Relaxed structures: F-43m ZnS(100) on Fm-3m CaO(100)

4 cells of ZnS(100) on 5 of CaO(100), with [01-1] along [01-3]; the film is strained by −0.2% and −0.2% in the plane and +0.3% along its normal. The learned potential PET-MAD placed the film on the substrate, for up to three pairs of terminations. DFT then relaxed up to 6 Å on each side of the interface, with the rest of the substrate held and the rest of the film rigid, and the same atoms of each slab alone.

The interface (40 Ca, 40 O, 28 S and 28 Zn atoms), relaxed in r2SCAN+rVV10:
136
Lattice="3.3892 6.7783 0 -6.7783 3.3892 0 0 0 50.4" pbc="T T F"
Ca -1.694 1.692 7.199
O -3.39 3.386 7.23
O -0.001 3.386 7.23
Ca -5.083 5.081 7.199
Ca -1.694 5.081 7.199
Ca 1.696 5.081 7.199
O -3.39 6.775 7.23
O -0.001 6.775 7.23
O 3.389 6.775 7.23
Ca -1.694 8.47 7.199
O -1.695 1.694 9.575
Ca -6.778 3.388 9.565
Ca -3.389 3.388 9.565
Ca 0.001 3.388 9.565
O -5.085 5.084 9.575
O -1.695 5.084 9.575
O 1.694 5.084 9.575
Ca -3.389 6.777 9.565
Ca 0.001 6.777 9.565
O -1.695 8.473 9.575
O 0 0 11.957
Ca -1.695 1.695 11.957
O -3.389 3.389 11.957
O 0 3.389 11.957
Ca -5.084 5.084 11.957
Ca -1.695 5.084 11.957
Ca 1.695 5.084 11.957
O -3.389 6.778 11.957
O 0 6.778 11.957
Ca -1.695 8.473 11.957
Ca 0 0 14.353
O -1.695 1.695 14.353
Ca -3.389 3.389 14.353
Ca 0 3.389 14.353
O -5.084 5.084 14.353
O -1.695 5.084 14.353
O 1.695 5.084 14.353
Ca -3.389 6.778 14.353
Ca 0 6.778 14.353
O -1.695 8.473 14.353
O 0 0 16.75
Ca -1.695 1.695 16.75
O -3.389 3.389 16.75
O 0 3.389 16.75
Ca -5.084 5.084 16.75
Ca -1.695 5.084 16.75
Ca 1.695 5.084 16.75
O -3.389 6.778 16.75
O 0 6.778 16.75
Ca -1.695 8.473 16.75
Ca 0 0 19.146
O -1.695 1.695 19.146
Ca -3.389 3.389 19.146
Ca 0 3.389 19.146
O -5.084 5.084 19.146
O -1.695 5.084 19.146
O 1.695 5.084 19.146
Ca -3.389 6.778 19.146
Ca 0 6.778 19.146
O -1.695 8.473 19.146
Ca -1.701 1.679 21.494
O -3.411 3.371 21.529
O 0.022 3.407 21.529
Ca -5.084 5.084 21.525
Ca -1.687 5.099 21.494
Ca 1.7 5.083 21.556
O -3.394 6.819 21.566
O 0.001 6.778 21.565
Ca -1.7 8.472 21.557
O -3.385 10.126 21.567
O -1.681 1.703 23.716
O -1.709 5.075 23.715
O -5.084 5.083 23.793
Ca -0.093 3.337 23.878
Ca -3.298 3.441 23.875
Ca -0.002 0.117 23.994
Ca -3.387 6.659 23.992
Ca 0.002 6.778 23.993
O 1.679 5.095 24.108
O -1.678 8.459 24.104
Zn 1.411 4.765 26.025
Zn -1.409 8.777 26.024
S -2.686 1.647 26.72
S -0.707 5.092 26.72
S -6.261 3.454 26.858
S -3.91 6.688 26.855
Zn -1.694 3.37 28.025
Zn -5.084 5.07 28.108
Zn -0.004 6.759 28.199
Zn -3.389 8.457 28.32
S -3.374 4.21 29.45
S -0.016 2.534 29.452
S 1.666 5.918 29.578
S -1.67 7.603 29.579
Zn -0.833 0.861 30.854
Zn -4.212 2.557 30.859
Zn 0.821 4.187 30.86
Zn -2.558 5.881 30.854
S -2.543 1.677 32.205
S -5.932 3.371 32.205
S -0.848 5.066 32.205
S -4.238 6.761 32.205
Zn -1.696 3.371 33.552
Zn -5.085 5.066 33.552
Zn -0.001 6.76 33.552
Zn -3.39 8.455 33.552
S -0.001 2.524 34.899
S -3.39 4.219 34.899
S 1.693 5.913 34.899
S -1.696 7.608 34.899
Zn -0.848 0.829 36.246
Zn -4.238 2.524 36.246
Zn 0.846 4.219 36.246
Zn -2.543 5.913 36.246
S -2.543 1.677 37.593
S -5.932 3.371 37.593
S -0.848 5.066 37.593
S -4.238 6.761 37.593
Zn -1.696 3.372 38.919
Zn -5.084 5.066 38.94
Zn -0.001 6.761 38.94
Zn -3.39 8.456 38.919
S -0.017 2.531 40.282
S -3.376 4.211 40.282
S 1.708 5.905 40.282
S -1.712 7.615 40.282
Zn -0.851 0.83 41.638
Zn -4.24 2.524 41.638
Zn 0.844 4.219 41.638
Zn -2.546 5.914 41.638
S -2.64 1.488 43.029
S -5.838 3.563 43.03
S -0.755 5.257 43.03
S -4.335 6.572 43.029
Zn -1.697 3.374 43.232
Zn -3.391 8.457 43.232

The strained slab of F-43m ZnS(100) alone (28 S and 28 Zn atoms), relaxed in r2SCAN+rVV10:
56
Lattice="3.3892 6.7783 0 -6.7783 3.3892 0 0 0 30.24" pbc="T T F"
Zn -4.239 2.522 6.765
Zn 0.845 4.217 6.765
S -2.35 1.578 6.98
S -6.128 3.467 6.98
S -1.044 5.162 6.98
S -4.045 6.662 6.979
Zn -1.697 3.37 8.372
Zn -5.086 5.064 8.371
Zn -0.001 6.759 8.372
Zn -3.391 8.453 8.372
S 0.003 2.533 9.737
S -3.397 4.205 9.737
S 1.687 5.9 9.737
S -1.691 7.616 9.737
Zn -0.848 0.826 11.074
Zn -4.237 2.521 11.091
Zn 0.846 4.215 11.091
Zn -2.543 5.91 11.074
S -2.543 1.673 12.428
S -5.933 3.367 12.428
S -0.849 5.062 12.428
S -4.238 6.757 12.428
Zn -1.696 3.367 13.775
Zn -5.085 5.062 13.775
Zn -0.001 6.757 13.775
Zn -3.391 8.451 13.775
S -0.001 2.52 15.122
S -3.391 4.215 15.122
S 1.693 5.909 15.122
S -1.696 7.604 15.122
Zn -0.849 0.826 16.469
Zn -4.238 2.52 16.469
Zn 0.846 4.215 16.469
Zn -2.543 5.909 16.469
S -2.543 1.673 17.816
S -5.933 3.367 17.816
S -0.849 5.062 17.816
S -4.238 6.757 17.816
Zn -1.696 3.368 19.141
Zn -3.39 8.452 19.141
Zn -5.085 5.062 19.163
Zn -0.001 6.757 19.163
S -0.017 2.527 20.504
S -3.376 4.207 20.505
S 1.708 5.902 20.505
S -1.712 7.611 20.504
Zn -0.851 0.826 21.861
Zn -4.24 2.52 21.86
Zn 0.844 4.215 21.86
Zn -2.546 5.91 21.861
S -2.64 1.484 23.252
S -5.839 3.559 23.253
S -0.755 5.253 23.253
S -4.335 6.568 23.252
Zn -1.697 3.37 23.455
Zn -3.392 8.454 23.455

The interface (40 Ca, 40 O, 28 S and 28 Zn atoms), relaxed in r2SCAN+rVV10:
136
Lattice="3.3892 6.7783 0 -6.7783 3.3892 0 0 0 51.84" pbc="T T F"
Ca -1.694 1.692 6.549
Ca -5.083 5.081 6.549
Ca -1.694 5.081 6.549
Ca 1.696 5.081 6.549
Ca -1.694 8.47 6.549
O -3.39 3.386 6.58
O -0.001 3.386 6.58
O -3.39 6.775 6.58
O -0.001 6.775 6.58
O 3.389 6.775 6.58
O -1.695 1.694 8.925
Ca -6.778 3.388 8.915
Ca -3.389 3.388 8.915
Ca 0.001 3.388 8.915
O -5.085 5.084 8.925
O -1.695 5.084 8.925
O 1.694 5.084 8.925
Ca -3.389 6.777 8.915
Ca 0.001 6.777 8.915
O -1.695 8.473 8.925
O 0 0 11.307
Ca -1.695 1.695 11.307
O -3.389 3.389 11.307
O 0 3.389 11.307
Ca -5.084 5.084 11.307
Ca -1.695 5.084 11.307
Ca 1.695 5.084 11.307
O -3.389 6.778 11.307
O 0 6.778 11.307
Ca -1.695 8.473 11.307
Ca 0 0 13.703
O -1.695 1.695 13.703
Ca -3.389 3.389 13.703
Ca 0 3.389 13.703
O -5.084 5.084 13.703
O -1.695 5.084 13.703
O 1.695 5.084 13.703
Ca -3.389 6.778 13.703
Ca 0 6.778 13.703
O -1.695 8.473 13.703
O 0 0 16.1
Ca -1.695 1.695 16.1
O -3.389 3.389 16.1
O 0 3.389 16.1
Ca -5.084 5.084 16.1
Ca -1.695 5.084 16.1
Ca 1.695 5.084 16.1
O -3.389 6.778 16.1
O 0 6.778 16.1
Ca -1.695 8.473 16.1
Ca 0 0 18.496
O -1.695 1.695 18.496
Ca -3.389 3.389 18.496
Ca 0 3.389 18.496
O -5.084 5.084 18.496
O -1.695 5.084 18.496
O 1.695 5.084 18.496
Ca -3.389 6.778 18.496
Ca 0 6.778 18.496
O -1.695 8.473 18.496
O 0.001 0.006 20.897
Ca -1.694 1.694 20.895
O -3.389 3.382 20.897
O -0.002 3.386 20.896
Ca -5.085 5.08 20.883
Ca -1.695 5.078 20.88
Ca 1.695 5.088 20.88
O -3.389 6.778 20.881
O 0.002 6.78 20.897
Ca -1.693 8.475 20.883
O -5.079 5.101 23.212
O -1.711 5.076 23.197
O 1.711 5.092 23.195
Ca -3.39 6.777 23.216
O -1.699 8.452 23.21
O -1.694 1.693 23.259
Ca -6.775 3.39 23.269
Ca -3.39 3.386 23.269
Ca 0.009 3.396 23.256
Ca -0.009 6.767 23.258
S -5.058 3.34 25.997
S 0.068 5.023 26.049
Zn -4.497 4.67 27.629
Zn -2.198 8.777 27.628
Zn -0.692 3.791 27.669
Zn 0.789 6.27 27.674
S 0.827 2.52 28.924
S -2.58 4.212 28.916
S 2.67 5.842 28.926
S -0.74 7.537 28.918
Zn 0.027 0.804 30.285
Zn -3.327 2.475 30.281
Zn 1.763 4.17 30.28
Zn -1.676 5.883 30.276
S -1.651 1.639 31.636
S -5.038 3.333 31.621
S 0.043 5.028 31.613
S -3.344 6.722 31.638
Zn -0.803 3.333 32.974
Zn -4.193 5.028 32.974
Zn 0.891 6.723 32.974
Zn -2.498 8.417 32.974
S 0.891 2.486 34.321
S -2.498 4.181 34.321
S 2.586 5.875 34.321
S -0.803 7.57 34.321
Zn 0.044 0.791 35.668
Zn -3.345 2.486 35.668
Zn 1.738 4.181 35.668
Zn -1.651 5.875 35.668
S -1.651 1.639 37.015
S -5.04 3.333 37.015
S 0.044 5.028 37.015
S -3.345 6.723 37.015
Zn -0.803 3.333 38.361
Zn -4.193 5.028 38.361
Zn 0.891 6.723 38.361
Zn -2.498 8.417 38.361
S 0.891 2.486 39.692
S -2.498 4.18 39.72
S 2.586 5.875 39.72
S -0.804 7.57 39.692
Zn 0.054 0.814 41.05
Zn -1.641 5.897 41.05
Zn -3.357 2.463 41.052
Zn 1.726 4.158 41.052
S -1.65 1.64 42.409
S -5.042 3.333 42.409
S 0.041 5.028 42.409
S -3.345 6.724 42.409
Zn -1.209 3.538 43.677
Zn -3.794 4.831 43.674
Zn 1.29 6.526 43.674
Zn -2.904 8.622 43.677
S -2.504 4.182 45.287
S 2.58 5.876 45.287

The strained slab of F-43m ZnS(100) alone (28 S and 28 Zn atoms), relaxed in r2SCAN+rVV10:
56
Lattice="3.3892 6.7783 0 -6.7783 3.3892 0 0 0 33.6" pbc="T T F"
S -5.051 3.334 7.16
S 0.033 5.029 7.163
Zn -0.599 3.74 8.786
Zn -4.4 4.613 8.784
Zn 0.684 6.307 8.787
Zn -2.294 8.824 8.784
S 0.889 2.482 10.06
S -2.501 4.176 10.06
S 2.583 5.87 10.06
S -0.807 7.566 10.06
Zn 0.018 0.799 11.417
Zn -3.325 2.47 11.418
Zn 1.758 4.165 11.419
Zn -1.677 5.883 11.417
S -1.654 1.633 12.772
S -5.043 3.329 12.75
S 0.04 5.023 12.751
S -3.348 6.717 12.772
Zn -0.806 3.328 14.105
Zn -4.195 5.022 14.105
Zn 0.889 6.717 14.105
Zn -2.5 8.412 14.105
S 0.889 2.48 15.453
S -2.5 4.175 15.453
S 2.583 5.87 15.453
S -0.806 7.564 15.453
Zn 0.041 0.786 16.799
Zn -3.348 2.481 16.799
Zn 1.736 4.175 16.799
Zn -1.653 5.87 16.799
S -1.653 1.633 18.146
S -5.042 3.328 18.146
S 0.042 5.022 18.146
S -3.348 6.717 18.146
Zn -0.806 3.328 19.493
Zn -4.195 5.022 19.493
Zn 0.889 6.717 19.493
Zn -2.5 8.412 19.493
S 0.889 2.481 20.824
S -0.806 7.564 20.824
S -2.501 4.175 20.852
S 2.583 5.869 20.852
Zn 0.052 0.808 22.182
Zn -3.36 2.458 22.184
Zn 1.724 4.153 22.184
Zn -1.643 5.892 22.182
S -1.652 1.634 23.541
S -5.045 3.328 23.541
S 0.039 5.022 23.541
S -3.347 6.718 23.541
Zn -1.211 3.532 24.809
Zn -3.797 4.825 24.806
Zn 1.287 6.52 24.806
Zn -2.906 8.616 24.809
S -2.506 4.176 26.419
S 2.578 5.871 26.419
